Relaxed crystal structures

Mg4Te3Se (Pmn21), relaxed in r2SCAN+rVV10:
{"group": "Pmn2_1", "cell": {"a": 8.953, "b": 7.752, "c": 7.244}, "sites": [["Se", "2a", 0, 0.8302, 0], ["Te", "2a", 0, 0.1611, 0.5001], ["Te", "4b", 0.2486, 0.3314, 0.0009], ["Mg", "2a", 0, 0.8285, 0.356], ["Mg", "2a", 0, 0.1452, 0.8851], ["Mg", "4b", 0.2623, 0.3257, 0.3856]]}
